Relaxed point defects in K3Zn3PAs2 (Cmcm)

Each is one defect in a periodic cell, named by the atoms that it adds and removes. Nearby atoms may have rearranged, and its site needn't be the most stable one. Unless it was free, the lattice is the bulk crystal's, which may come from another functional.

K in place of one As atom (As11K19P6Zn18, charge -2), relaxed in r2SCAN:
54
Lattice="0 0 -10.2208 -12.4762 0 0 -6.2381 10.8087 0" pbc="T T T"
K -2.138 3.643 -10.2
K -6.138 3.717 -10.197
K -12.442 7.24 -10.165
K -4.14 7.166 -10.192
K -12.466 0.013 -10.124
K -4.178 0.069 -10.129
K -8.264 7.161 -10.063
K -9.33 1.828 -8.893
Zn -6.339 1.321 -8.105
P -12.44 2.482 -8.008
As -16.572 9.666 -7.866
Zn -1.958 1.312 -7.672
Zn -8.187 4.565 -7.7
Zn -12.438 4.789 -7.683
As -14.514 6.052 -7.67
Zn -6.137 8.362 -7.68
Zn -14.451 8.487 -7.685
P -12.431 9.665 -7.664
Zn -4.161 4.874 -7.609
As -10.327 6.017 -7.598
P -6.197 6.033 -7.567
Zn -10.466 8.441 -7.591
As -8.268 9.638 -7.621
As -4.099 2.437 -7.547
Zn -10.931 1.11 -6.663
K -4.19 0.037 -5.245
K -8.294 0.068 -5.186
K -14.427 3.578 -5.168
K -6.237 3.581 -5.199
K -12.463 7.212 -5.199
K -8.29 7.164 -5.203
K -16.597 7.275 -5.18
K -10.347 3.703 -5.081
K -6.5 10.561 -4.872
P -6.203 1.198 -2.679
As -14.533 8.392 -2.689
Zn -12.433 9.668 -2.69
Zn -4.193 2.367 -2.606
P -12.459 4.81 -2.642
As -4.139 4.807 -2.61
Zn -14.482 5.964 -2.629
Zn -10.432 6.003 -2.627
Zn -6.219 6.083 -2.563
As -2.065 1.202 -2.48
Zn -12.427 2.444 -2.491
Zn -8.22 2.368 -2.476
As -8.291 4.818 -2.538
As -10.375 8.408 -2.533
P -6.214 8.405 -2.454
Zn -16.665 9.601 -2.471
Zn -8.262 9.557 -2.437
As -10.33 1.217 -2.196
K -14.243 10.439 -0.173
K -10.591 4.036 -0.134

K in place of one As atom (As11K19P6Zn18, charge -4), relaxed in r2SCAN:
54
Lattice="0 0 -10.2208 -12.4762 0 0 -6.2381 10.8087 0" pbc="T T T"
K -12.435 7.229 -10.2
K -4.147 7.177 -10.176
K -4.229 0.096 -10.075
K -8.256 7.062 -10.065
K -6.244 10.79 -10.105
K -9.439 1.718 -8.978
P -12.47 2.489 -8.05
Zn -8.149 4.394 -7.977
Zn -6.556 1.477 -7.799
As -16.615 9.659 -7.776
Zn -1.982 1.312 -7.692
Zn -12.432 4.798 -7.721
As -14.511 6.072 -7.665
Zn -14.463 8.52 -7.686
P -12.459 9.712 -7.675
As -4.117 2.451 -7.575
Zn -4.154 4.886 -7.61
As -10.316 5.99 -7.646
Zn -6.174 8.325 -7.648
Zn -10.52 8.415 -7.621
As -8.295 9.63 -7.643
P -6.204 6.003 -7.543
Zn -10.952 1.203 -6.618
K -4.207 0.039 -5.275
K -8.324 7.157 -5.257
K -14.405 3.565 -5.187
K -6.261 3.599 -5.17
K -12.464 7.24 -5.191
K -16.586 7.274 -5.162
K -8.336 0.1 -5.091
K -10.308 3.756 -5.071
K -6.495 10.518 -4.886
Zn -12.388 9.686 -2.771
P -6.191 1.195 -2.669
P -12.437 4.809 -2.661
As -8.276 4.843 -2.69
Zn -10.388 6.042 -2.674
Zn -4.175 2.338 -2.631
As -4.122 4.802 -2.62
Zn -14.461 5.964 -2.627
Zn -6.219 6.093 -2.608
As -14.516 8.388 -2.642
As -2.046 1.189 -2.484
Zn -12.401 2.428 -2.522
Zn -16.652 9.604 -2.456
As -10.367 8.427 -2.424
P -6.192 8.405 -2.419
Zn -8.248 9.541 -2.377
As -10.323 1.204 -2.213
Zn -8.161 2.413 -2.175
K -10.517 4.032 -0.193
K -14.155 10.473 -0.192
K -2.119 3.644 -0.006
K -6.034 3.681 -0.007

K in place of one As atom (As11K19P6Zn18, charge +3, atomic moments summing to 0.5 μB), loosely relaxed in r2SCAN:
54
Lattice="0 0 -10.2208 -12.4762 0 0 -6.2381 10.8087 0" pbc="T T T"
Zn -5.605 0.656 -7.663
Zn -10.709 1.084 -7.66
Zn -2.063 1.168 -7.665
P -12.568 2.371 -7.663
As -4.174 2.424 -7.671
K -7.857 2.731 -7.736
Zn -12.614 4.66 -7.665
Zn -4.228 4.833 -7.663
Zn -8.366 5.696 -7.652
As -14.614 5.961 -7.67
As -10.594 6.004 -7.672
P -6.21 6.014 -7.663
Zn -14.616 8.351 -7.665
Zn -10.45 8.427 -7.664
Zn -6.292 8.355 -7.665
P -12.555 9.414 -7.669
As -16.68 9.558 -7.671
As -8.36 9.578 -7.663
K -10.528 3.638 -5.012
K -2.074 3.587 -5.043
K -12.509 7.187 -5.042
K -4.17 7.218 -5.046
K -14.574 10.692 -5.025
K -6.252 10.789 -5.032
K -6.108 3.685 -4.906
K -8.319 7.296 -4.921
K -10.327 10.765 -4.939
As -10.394 1.2 -2.552
As -2.067 1.201 -2.556
Zn -4.19 2.367 -2.557
Zn -12.48 2.46 -2.557
P -12.478 4.801 -2.56
As -4.138 4.818 -2.567
Zn -14.49 5.971 -2.56
Zn -10.464 5.973 -2.555
Zn -6.233 6.095 -2.557
As -14.559 8.396 -2.562
As -10.41 8.403 -2.552
P -6.23 8.422 -2.555
Zn -16.689 9.576 -2.557
Zn -8.26 9.58 -2.553
Zn -12.488 9.666 -2.555
P -6.231 1.206 -2.548
Zn -8.268 2.358 -2.55
As -8.317 4.798 -2.547
K -6.082 3.701 -0.217
K -8.319 7.291 -0.181
K -10.328 10.766 -0.169
K -10.547 3.642 -0.105
K -2.075 3.589 -0.073
K -12.513 7.185 -0.073
K -4.169 7.217 -0.071
K -14.574 10.676 -0.092
K -6.253 10.79 -0.076

K in place of one As atom (As11K19P6Zn18, charge +1, atomic moments summing to 0.5 μB), relaxed in r2SCAN:
54
Lattice="0 0 -10.2208 -12.4762 0 0 -6.2381 10.8087 0" pbc="T T T"
K -12.454 0.007 -10.199
K -10.46 10.783 -10.205
K -7.74 2.924 -8.131
As -4.233 2.322 -7.786
P -12.556 9.449 -7.85
Zn -10.402 1.24 -7.744
Zn -2.085 1.184 -7.68
As -14.613 5.939 -7.684
P -6.186 5.984 -7.67
Zn -6.268 8.33 -7.657
Zn -14.606 8.369 -7.672
Zn -10.504 8.426 -7.686
As -16.696 9.583 -7.657
P -12.529 2.286 -7.613
Zn -12.625 4.576 -7.644
Zn -4.194 4.713 -7.647
Zn -8.356 5.736 -7.586
As -10.595 5.997 -7.631
As -8.37 9.546 -7.639
Zn -6.006 0.778 -7.164
K -12.445 0.002 -5.127
K -2.087 3.545 -5.098
K -10.437 3.582 -5.094
K -12.527 7.226 -5.108
K -4.168 7.204 -5.112
K -14.631 10.746 -5.087
K -6.175 3.553 -4.978
K -10.302 10.762 -4.959
K -8.33 7.319 -4.915
As -10.395 1.2 -2.551
Zn -12.468 2.457 -2.575
P -12.472 4.797 -2.595
As -4.128 4.809 -2.643
Zn -14.484 5.973 -2.595
Zn -10.463 5.973 -2.56
Zn -6.224 6.086 -2.584
As -14.564 8.399 -2.575
Zn -16.693 9.579 -2.557
As -2.059 1.195 -2.533
Zn -8.262 2.349 -2.499
Zn -4.185 2.344 -2.548
As -8.314 4.797 -2.509
As -10.417 8.413 -2.527
P -6.23 8.418 -2.547
Zn -8.259 9.589 -2.517
Zn -12.5 9.682 -2.53
P -6.226 1.207 -2.439
K -5.982 3.746 -0.264
K -10.572 3.629 -0.057
K -8.326 7.293 -0.138
K -2.062 3.569 -0.047
K -16.632 7.215 -0.027
K -12.527 7.155 -0.045
K -14.591 10.689 -0.018

K in place of one As atom (As11K19P6Zn18, charge -1, atomic moments summing to 0.5 μB), relaxed in r2SCAN:
54
Lattice="0 0 -10.2208 -12.4762 0 0 -6.2381 10.8087 0" pbc="T T T"
K -4.14 0.042 -10.164
K -6.112 3.657 -10.203
K -12.462 7.226 -10.197
K -4.145 7.168 -10.217
K -12.457 0.019 -10.138
K -8.262 7.191 -10.149
K -9.285 1.87 -8.87
P -12.439 2.457 -7.937
Zn -6.269 1.231 -7.82
Zn -8.18 4.737 -7.831
As -16.585 9.664 -7.848
Zn -1.959 1.286 -7.694
Zn -12.457 4.762 -7.682
As -14.519 6.04 -7.673
Zn -6.149 8.365 -7.682
Zn -14.486 8.472 -7.669
P -12.444 9.64 -7.665
As -4.106 2.425 -7.589
Zn -4.17 4.866 -7.63
As -10.349 6.015 -7.642
P -6.191 6.037 -7.578
Zn -10.437 8.448 -7.639
As -8.274 9.631 -7.633
Zn -10.853 1.106 -6.649
K -4.165 0.033 -5.185
K -14.457 3.575 -5.164
K -6.26 3.596 -5.184
K -12.465 7.222 -5.195
K -8.283 7.177 -5.186
K -16.607 7.266 -5.159
K -8.289 0.03 -5.109
K -10.348 3.715 -5.069
K -6.468 10.594 -4.901
P -12.469 4.817 -2.664
As -14.534 8.394 -2.669
P -6.213 1.207 -2.59
Zn -4.195 2.371 -2.59
As -8.294 4.824 -2.551
As -4.146 4.805 -2.609
Zn -14.492 5.965 -2.632
Zn -10.441 6.008 -2.641
Zn -6.221 6.083 -2.567
Zn -12.44 9.671 -2.649
As -2.064 1.207 -2.512
Zn -8.237 2.38 -2.47
Zn -12.435 2.453 -2.515
As -10.377 8.414 -2.546
P -6.218 8.41 -2.479
Zn -16.672 9.603 -2.478
Zn -8.257 9.566 -2.475
As -10.341 1.222 -2.202
K -10.621 4.021 -0.167
K -14.28 10.436 -0.158
K -2.114 3.632 -0.004

K in place of one As atom (As11K19P6Zn18, charge -3, atomic moments summing to 0.4 μB), relaxed in r2SCAN:
54
Lattice="0 0 -10.2208 -12.4762 0 0 -6.2381 10.8087 0" pbc="T T T"
K -2.117 3.641 -10.213
K -12.435 7.239 -10.183
K -4.148 7.169 -10.175
K -4.212 0.078 -10.08
K -8.262 7.108 -10.077
K -6.236 10.804 -10.11
K -9.391 1.781 -8.94
P -12.45 2.483 -8.013
Zn -8.156 4.524 -8.009
Zn -6.489 1.401 -7.8
As -16.596 9.663 -7.817
Zn -1.969 1.31 -7.696
Zn -12.432 4.795 -7.705
As -14.512 6.06 -7.67
Zn -6.156 8.343 -7.651
Zn -14.462 8.501 -7.675
P -12.449 9.687 -7.654
As -4.111 2.439 -7.577
Zn -4.157 4.878 -7.61
As -10.328 6.01 -7.634
Zn -10.497 8.427 -7.596
As -8.285 9.635 -7.632
P -6.194 6.021 -7.543
Zn -10.922 1.158 -6.626
K -4.211 0.039 -5.249
K -14.415 3.568 -5.187
K -6.261 3.606 -5.2
K -12.469 7.237 -5.187
K -8.308 7.152 -5.246
K -16.584 7.269 -5.165
K -8.306 0.06 -5.12
K -10.309 3.749 -5.1
K -6.494 10.527 -4.896
P -12.446 4.814 -2.667
Zn -10.406 6.023 -2.658
Zn -12.409 9.679 -2.707
P -6.196 1.198 -2.61
Zn -4.182 2.357 -2.609
As -8.28 4.833 -2.633
As -4.127 4.805 -2.611
Zn -14.469 5.965 -2.624
Zn -6.214 6.085 -2.584
As -14.523 8.392 -2.648
As -2.052 1.197 -2.5
Zn -12.412 2.441 -2.523
As -10.369 8.417 -2.491
Zn -16.656 9.602 -2.451
Zn -8.206 2.388 -2.395
P -6.203 8.407 -2.437
Zn -8.256 9.551 -2.417
As -10.332 1.211 -2.18
K -10.553 4.04 -0.176
K -14.199 10.46 -0.159
K -6.082 3.635 -0.007

K in place of one Zn atom (As12K19P6Zn17, charge -1), loosely relaxed in r2SCAN:
54
Lattice="0 0 -10.2208 -12.4762 0 0 -6.2381 10.8087 0" pbc="T T T"
K -12.392 0.032 -10.177
K -4.165 0.023 -10.179
K -6.199 3.61 -10.214
K -12.498 7.193 -10.183
K -8.289 7.187 -10.168
K -8.406 0.07 -10.132
K -10.363 3.474 -10.143
P -12.596 2.462 -8.062
As -16.627 9.523 -7.855
As -8.213 2.444 -7.776
Zn -12.506 4.712 -7.755
Zn -6.209 1.177 -7.689
Zn -2.024 1.281 -7.749
Zn -8.19 4.81 -7.698
Zn -4.192 4.838 -7.662
As -10.38 5.993 -7.695
Zn -6.175 8.307 -7.717
Zn -14.526 8.417 -7.713
Zn -10.441 8.438 -7.681
P -12.471 9.608 -7.692
As -8.299 9.606 -7.68
As -4.144 2.402 -7.62
As -14.537 6.007 -7.645
P -6.22 6.003 -7.633
K -10.551 1.286 -6.311
K -4.168 0.005 -5.164
K -14.519 3.584 -5.204
K -6.226 3.603 -5.17
K -16.624 7.217 -5.188
K -12.485 7.203 -5.176
K -8.295 7.193 -5.164
K -10.331 3.969 -5.055
K -14.315 10.684 -5.132
K -6.533 10.562 -5.048
As -10.404 1.2 -2.801
As -2.092 1.193 -2.567
Zn -8.267 2.364 -2.618
Zn -4.225 2.365 -2.583
Zn -12.485 2.466 -2.623
P -12.475 4.808 -2.607
As -4.161 4.801 -2.621
Zn -14.502 5.967 -2.6
Zn -6.24 6.065 -2.563
As -14.56 8.403 -2.576
Zn -16.696 9.572 -2.62
P -6.241 1.197 -2.545
As -8.317 4.807 -2.514
Zn -10.46 5.981 -2.49
As -10.409 8.405 -2.52
P -6.245 8.399 -2.539
Zn -8.282 9.559 -2.484
Zn -12.488 9.67 -2.511
K -2.142 3.644 -0.049
K -4.145 7.165 -0.009

Zn in place of one P atom (As12K18P5Zn19, charge +3), relaxed in r2SCAN:
54
Lattice="0 0 -10.2208 -12.4762 0 0 -6.2381 10.8087 0" pbc="T T T"
Zn -2.35 1.046 -7.676
Zn -10.192 1.062 -7.673
Zn -6.256 1.087 -7.67
Zn -12.438 2.421 -7.675
As -8.282 2.455 -7.68
As -4.209 2.458 -7.675
Zn -8.22 4.859 -7.679
Zn -4.24 4.876 -7.672
Zn -12.491 5.047 -7.675
As -14.602 6.031 -7.675
As -10.331 6.008 -7.681
P -6.237 6.005 -7.681
Zn -6.216 8.299 -7.675
Zn -10.503 8.448 -7.672
Zn -14.473 8.455 -7.677
As -8.292 9.536 -7.683
As -16.636 9.552 -7.679
P -12.477 9.607 -7.679
K -6.232 3.617 -5.064
K -8.3 7.199 -5.065
K -4.159 7.206 -5.071
K -10.32 3.647 -5.039
K -2.147 3.652 -5.046
K -12.481 7.239 -5.044
K -6.236 10.711 -5.047
K -14.524 10.789 -5.045
K -10.439 10.789 -5.038
As -10.408 1.202 -2.574
P -6.239 1.199 -2.568
As -2.083 1.194 -2.569
Zn -8.246 2.37 -2.57
Zn -4.209 2.375 -2.563
Zn -12.474 2.475 -2.569
P -12.476 4.803 -2.565
As -8.315 4.801 -2.569
As -4.171 4.805 -2.563
Zn -14.492 5.977 -2.565
Zn -10.441 5.983 -2.563
Zn -6.23 6.081 -2.566
As -14.563 8.399 -2.568
As -10.405 8.403 -2.569
P -6.238 8.406 -2.569
Zn -16.677 9.578 -2.565
Zn -8.258 9.571 -2.567
Zn -12.475 9.676 -2.566
K -10.322 3.645 -0.096
K -6.235 3.618 -0.072
K -2.145 3.648 -0.08
K -16.634 7.208 -0.064
K -12.481 7.237 -0.088
K -8.297 7.203 -0.074
K -6.231 10.719 -0.086
K -14.526 10.792 -0.089
K -10.437 10.789 -0.096

Zn in place of one P atom (As12K18P5Zn19, charge -3), relaxed in r2SCAN:
54
Lattice="0 0 -10.2208 -12.4762 0 0 -6.2381 10.8087 0" pbc="T T T"
K -6.21 3.592 -10.178
K -8.314 7.198 -10.188
K -4.162 7.204 -10.176
K -12.477 0.027 -10.137
K -8.362 0.016 -10.142
K -4.125 0.027 -10.145
K -14.536 3.585 -10.121
K -10.411 3.599 -10.135
K -12.477 7.146 -10.137
Zn -6.243 1.157 -7.66
Zn -2.026 1.231 -7.657
Zn -10.48 1.275 -7.655
Zn -12.506 2.385 -7.658
As -8.271 2.409 -7.737
Zn -12.452 4.695 -7.668
Zn -8.241 4.848 -7.668
Zn -4.196 4.832 -7.659
As -14.554 6.031 -7.659
P -6.216 6.017 -7.661
Zn -14.528 8.425 -7.666
Zn -10.436 8.423 -7.675
Zn -6.235 8.359 -7.669
As -16.617 9.595 -7.674
P -12.479 9.604 -7.667
As -8.349 9.569 -7.74
As -4.21 2.395 -7.586
As -10.369 6.042 -7.608
K -12.477 0.026 -5.202
K -8.365 0.027 -5.196
K -4.12 0.015 -5.183
K -14.536 3.593 -5.19
K -10.404 3.595 -5.197
K -12.481 7.152 -5.19
K -8.313 7.234 -5.153
K -4.161 7.208 -5.153
K -6.248 3.605 -5.144
As -10.39 1.201 -2.557
P -6.231 1.2 -2.566
As -2.083 1.198 -2.552
Zn -8.264 2.356 -2.551
Zn -4.205 2.362 -2.552
Zn -12.479 2.475 -2.554
P -12.47 4.817 -2.551
As -8.315 4.802 -2.557
As -4.161 4.804 -2.553
Zn -14.492 5.963 -2.554
Zn -10.458 5.972 -2.557
Zn -6.242 6.073 -2.556
As -14.558 8.404 -2.557
P -6.236 8.41 -2.553
Zn -16.693 9.586 -2.554
Zn -8.264 9.584 -2.557
Zn -12.484 9.674 -2.556
As -10.402 8.411 -2.545

Zn in place of one As atom (As11K18P6Zn19, charge +3), relaxed in r2SCAN:
54
Lattice="0 0 -10.2208 -12.4762 0 0 -6.2381 10.8087 0" pbc="T T T"
Zn -6.005 0.988 -7.679
Zn -10.747 1.066 -7.683
Zn -2.045 1.185 -7.675
Zn -8.284 2.421 -7.677
P -12.523 2.45 -7.678
As -4.155 2.465 -7.678
Zn -12.505 4.766 -7.677
Zn -4.172 4.87 -7.677
Zn -8.275 5.113 -7.683
As -14.548 6.01 -7.68
As -10.438 6.005 -7.677
P -6.18 6 -7.679
Zn -6.294 8.347 -7.677
Zn -14.484 8.401 -7.679
Zn -10.43 8.448 -7.675
As -16.606 9.566 -7.684
P -12.484 9.561 -7.681
As -8.319 9.608 -7.678
K -14.551 3.616 -5.067
K -16.627 7.202 -5.069
K -12.477 7.205 -5.075
K -10.482 3.648 -5.04
K -6.161 3.659 -5.032
K -8.321 7.243 -5.037
K -14.543 10.721 -5.041
K -10.371 10.79 -5.04
K -6.274 10.782 -5.032
As -10.403 1.198 -2.569
P -6.241 1.2 -2.572
As -2.088 1.198 -2.568
Zn -8.255 2.369 -2.567
Zn -4.204 2.375 -2.566
Zn -12.481 2.47 -2.565
P -12.481 4.802 -2.567
As -8.323 4.796 -2.564
As -4.161 4.807 -2.569
Zn -14.49 5.973 -2.567
Zn -10.451 5.981 -2.565
Zn -6.231 6.083 -2.565
As -14.56 8.396 -2.573
As -10.407 8.403 -2.568
P -6.242 8.407 -2.569
Zn -16.686 9.573 -2.568
Zn -8.261 9.577 -2.566
Zn -12.469 9.673 -2.569
K -14.555 3.616 -0.069
K -10.489 3.647 -0.097
K -6.162 3.661 -0.102
K -16.626 7.206 -0.069
K -12.477 7.206 -0.063
K -8.323 7.243 -0.097
K -14.54 10.72 -0.101
K -10.37 10.789 -0.094
K -6.277 10.781 -0.105

As in place of one Zn atom (As33K48P16Zn47, charge +1), loosely relaxed in r2SCAN:
144
Lattice="-12.4762 0 10.2208 -12.4762 0 -10.2208 0 -14.4116 10.2208" pbc="T T T"
Zn -12.472 -2.458 -7.672
As -14.539 -1.165 -7.677
As -10.412 -1.17 -7.675
K -14.549 -3.595 -5.109
K -10.398 -3.595 -5.108
K -16.645 -0.007 -5.097
K -12.474 -0.006 -5.09
K -8.301 -0.007 -5.094
P -12.473 -9.6 -2.582
Zn -14.5 -8.426 -2.567
Zn -10.457 -8.429 -2.573
As -14.551 -5.991 -2.568
As -10.392 -5.995 -2.568
Zn -16.694 -4.824 -2.564
Zn -8.261 -4.823 -2.564
Zn -12.476 -4.73 -2.568
As -16.63 -2.395 -2.562
P -12.473 -2.396 -2.56
As -8.313 -2.392 -2.56
Zn -14.499 -1.228 -2.552
Zn -10.457 -1.23 -2.553
Zn -18.715 -1.13 -2.559
Zn -6.238 -1.13 -2.558
K -16.668 -7.183 -0.07
K -12.47 -7.225 -0.05
K -8.279 -7.185 -0.066
K -14.521 -10.787 -0.045
K -10.424 -10.785 -0.042
K -18.712 -3.592 -0.02
K -14.545 -3.596 -0.025
K -10.402 -3.594 -0.024
K -6.236 -3.594 -0.019
K -16.631 -0.001 -0.011
K -8.315 0 -0.009
P -12.463 -11.979 2.352
As -14.559 -8.399 2.372
As -10.395 -8.414 2.382
Zn -10.411 -13.151 2.545
Zn -14.514 -13.147 2.537
P -6.257 -8.398 2.54
Zn -18.71 -6.061 2.546
Zn -6.231 -6.062 2.546
As -20.795 -4.791 2.545
As -16.624 -4.828 2.543
As -8.331 -4.827 2.542
As -4.158 -4.796 2.549
Zn -20.731 -2.354 2.54
Zn -16.673 -2.377 2.546
Zn -8.268 -2.373 2.548
Zn -4.206 -2.355 2.539
P -18.708 -1.213 2.543
As -14.555 -1.198 2.549
P -6.242 -1.211 2.549
As -16.646 -12.018 2.576
As -8.297 -12.018 2.593
Zn -16.701 -9.613 2.558
Zn -8.233 -9.618 2.558
P -18.694 -8.395 2.551
Zn -14.462 -5.938 2.554
Zn -10.481 -5.939 2.554
P -12.475 -4.785 2.577
Zn -12.472 -2.448 2.555
As -10.399 -1.201 2.551
As -12.477 -9.684 3.085
K -18.732 -10.814 5.128
K -6.214 -10.814 5.13
K -20.791 -7.197 5.111
K -16.643 -7.196 5.128
K -8.303 -7.197 5.129
K -4.154 -7.198 5.112
K 0.002 -7.199 5.106
K -18.709 -3.598 5.114
K -14.552 -3.586 5.124
K -10.395 -3.584 5.126
K -6.237 -3.598 5.113
K -16.627 0.001 5.116
K -14.591 -10.82 5.196
K -10.357 -10.818 5.199
K -12.475 -7.2 5.173
P -18.715 -13.207 7.67
As -14.552 -13.205 7.666
As -10.392 -13.209 7.667
P -6.232 -13.207 7.67
Zn -20.741 -12.033 7.666
Zn -16.699 -12.043 7.677
Zn -8.258 -12.042 7.679
Zn -4.216 -12.035 7.665
Zn -12.477 -11.94 7.681
As -20.79 -9.598 7.656
As -16.633 -9.605 7.668
P -12.473 -9.605 7.707
As -8.31 -9.601 7.67
As -4.154 -9.602 7.655
Zn -14.5 -8.436 7.682
Zn -10.456 -8.437 7.682
Zn -18.716 -8.333 7.655
Zn -6.238 -8.333 7.656
P -18.71 -5.997 7.653
As -14.552 -5.999 7.658
As -10.392 -6.001 7.66
P -6.236 -5.996 7.652
Zn -16.694 -4.828 7.664
Zn -8.262 -4.826 7.664
Zn -12.477 -4.732 7.659
As -16.63 -2.397 7.662
P -12.473 -2.398 7.66
As -8.313 -2.393 7.662
Zn -14.501 -1.225 7.665
Zn -10.455 -1.226 7.665
K -20.781 -14.401 10.199
K -12.474 -14.407 10.213
K -4.166 -14.403 10.198
K -18.713 -10.809 10.203
K -14.55 -10.808 10.223
K -10.398 -10.807 10.223
K -6.233 -10.809 10.202
K -16.631 -7.198 10.207
K -12.475 -7.201 10.218
K -8.316 -7.198 10.207
K -14.548 -3.598 10.205
K -10.4 -3.596 10.204
K -12.472 -0.023 10.159
Zn -18.684 -13.294 12.775
Zn -6.25 -13.289 12.78
Zn -14.491 -13.176 12.768
Zn -10.447 -13.176 12.767
As -16.637 -12.01 12.771
P -12.475 -12.011 12.771
As -8.313 -12.007 12.77
Zn -12.471 -9.674 12.774
Zn -16.693 -9.578 12.767
Zn -8.245 -9.576 12.768
As -14.562 -8.398 12.773
As -10.391 -8.4 12.771
Zn -14.491 -5.966 12.767
Zn -10.45 -5.968 12.765
P -12.476 -4.79 12.768
K -12.473 -14.404 15.333
K -8.319 -14.408 15.337
K -14.549 -10.805 15.329
K -10.397 -10.807 15.328
As -14.552 -13.202 17.876
As -10.392 -13.205 17.878
Zn -12.477 -11.936 17.87

One interstitial Zn atom (As32K48P16Zn49, charge +2), relaxed in r2SCAN:
145
Lattice="-12.4762 0 10.2208 -12.4762 0 -10.2208 0 -14.4116 10.2208" pbc="T T T"
Zn -12.471 -2.478 -7.662
K -14.551 -3.603 -5.12
K -10.391 -3.602 -5.121
K -16.637 -0.015 -5.1
K -12.471 -0.03 -5.094
K -8.303 -0.015 -5.1
P -12.469 -9.622 -2.611
As -14.561 -6.002 -2.616
As -10.38 -6.003 -2.617
Zn -16.7 -4.832 -2.569
Zn -8.252 -4.833 -2.57
Zn -12.476 -4.719 -2.603
As -16.63 -2.403 -2.556
P -12.47 -2.395 -2.55
As -8.312 -2.402 -2.555
Zn -14.501 -1.234 -2.555
Zn -10.45 -1.233 -2.554
Zn -18.715 -1.14 -2.557
Zn -6.238 -1.14 -2.556
K -12.47 -7.219 -0.417
K -14.559 -3.591 -0.05
K -14.555 -10.831 -0.043
K -10.381 -10.837 -0.043
K -16.655 -7.208 -0.043
K -8.282 -7.213 -0.044
K -18.722 -3.595 -0.022
K -10.382 -3.591 -0.048
K -6.22 -3.596 -0.021
K -20.781 -0.015 -0.012
K -16.634 -0.002 -0.017
K -8.306 0.001 -0.016
K -4.161 -0.015 -0.011
P -18.732 -8.399 2.549
P -6.209 -8.404 2.548
Zn -12.472 -7.205 2.529
Zn -18.748 -6.079 2.547
Zn -6.191 -6.082 2.545
As -20.804 -4.807 2.549
As -8.246 -4.776 2.549
As -4.145 -4.81 2.549
Zn -20.727 -2.377 2.549
Zn -12.464 -2.381 2.545
Zn -4.212 -2.379 2.55
Zn -16.699 -2.346 2.547
P -18.719 -1.201 2.549
Zn -14.497 -13.211 2.555
Zn -10.441 -13.211 2.555
P -12.474 -12.066 2.554
As -16.621 -12.036 2.553
As -8.318 -12.041 2.555
Zn -12.469 -9.798 2.564
Zn -16.818 -9.658 2.553
Zn -8.11 -9.666 2.556
As -14.581 -8.423 2.562
As -10.363 -8.438 2.556
Zn -14.626 -5.882 2.556
Zn -10.309 -5.897 2.553
As -16.701 -4.777 2.55
P -12.472 -4.815 2.552
Zn -8.231 -2.342 2.554
As -22.868 -1.217 2.555
As -14.565 -1.215 2.552
As -10.374 -1.214 2.552
P -6.224 -1.194 2.551
As -2.082 -1.215 2.555
K -18.734 -10.834 5.14
K -10.376 -10.839 5.15
K -6.202 -10.837 5.142
K -20.789 -7.213 5.105
K -16.66 -7.206 5.148
K -8.277 -7.209 5.146
K -4.151 -7.215 5.105
K -18.723 -3.599 5.124
K -6.218 -3.601 5.124
K -16.634 -0.004 5.126
K -8.306 -0.001 5.126
K -14.561 -10.837 5.151
K -14.557 -3.586 5.158
K -10.385 -3.589 5.156
K -12.47 -7.221 5.503
Zn -22.912 -8.457 7.6
Zn -2.036 -8.456 7.601
P -18.707 -13.219 7.668
As -14.551 -13.216 7.664
As -10.388 -13.216 7.665
P -6.23 -13.219 7.67
Zn -20.734 -12.055 7.671
Zn -16.692 -12.054 7.669
Zn -8.257 -12.055 7.671
Zn -4.214 -12.053 7.673
Zn -12.475 -11.96 7.674
As -20.781 -9.62 7.665
As -16.637 -9.62 7.659
P -12.468 -9.625 7.71
As -8.303 -9.62 7.659
As -4.158 -9.618 7.666
Zn -14.513 -8.46 7.715
Zn -10.436 -8.46 7.716
Zn -18.714 -8.344 7.664
Zn -6.237 -8.344 7.664
P -18.707 -6.01 7.667
As -14.559 -6.005 7.716
As -10.383 -6.007 7.715
P -6.232 -6.01 7.667
Zn -16.695 -4.835 7.682
Zn -8.255 -4.836 7.681
Zn -12.476 -4.722 7.72
As -16.629 -2.404 7.662
P -12.469 -2.396 7.669
As -8.312 -2.404 7.661
Zn -14.5 -1.233 7.676
Zn -10.45 -1.233 7.676
K -12.47 -14.401 10.199
K -18.679 -10.835 10.188
K -14.543 -10.825 10.223
K -10.396 -10.824 10.225
K -6.258 -10.83 10.189
K -16.626 -7.216 10.217
K -12.472 -7.214 10.239
K -8.315 -7.214 10.217
K -14.549 -3.603 10.227
K -10.395 -3.602 10.227
K -12.471 -0.027 10.206
Zn -18.684 -13.288 12.772
Zn -6.245 -13.277 12.777
Zn -14.477 -13.185 12.772
Zn -10.454 -13.183 12.767
As -16.623 -12.032 12.774
P -12.472 -12.019 12.772
As -8.322 -12.025 12.775
Zn -12.468 -9.684 12.78
Zn -16.662 -9.605 12.771
Zn -8.265 -9.598 12.773
As -14.553 -8.417 12.774
As -10.39 -8.421 12.773
Zn -14.484 -5.983 12.771
Zn -10.453 -5.985 12.771
P -12.474 -4.808 12.771
K -12.47 -14.405 15.349
K -14.546 -10.827 15.324
K -10.394 -10.828 15.322
K -12.471 -7.208 15.303
As -14.55 -13.214 17.887
As -10.39 -13.215 17.885
Zn -12.475 -11.955 17.874
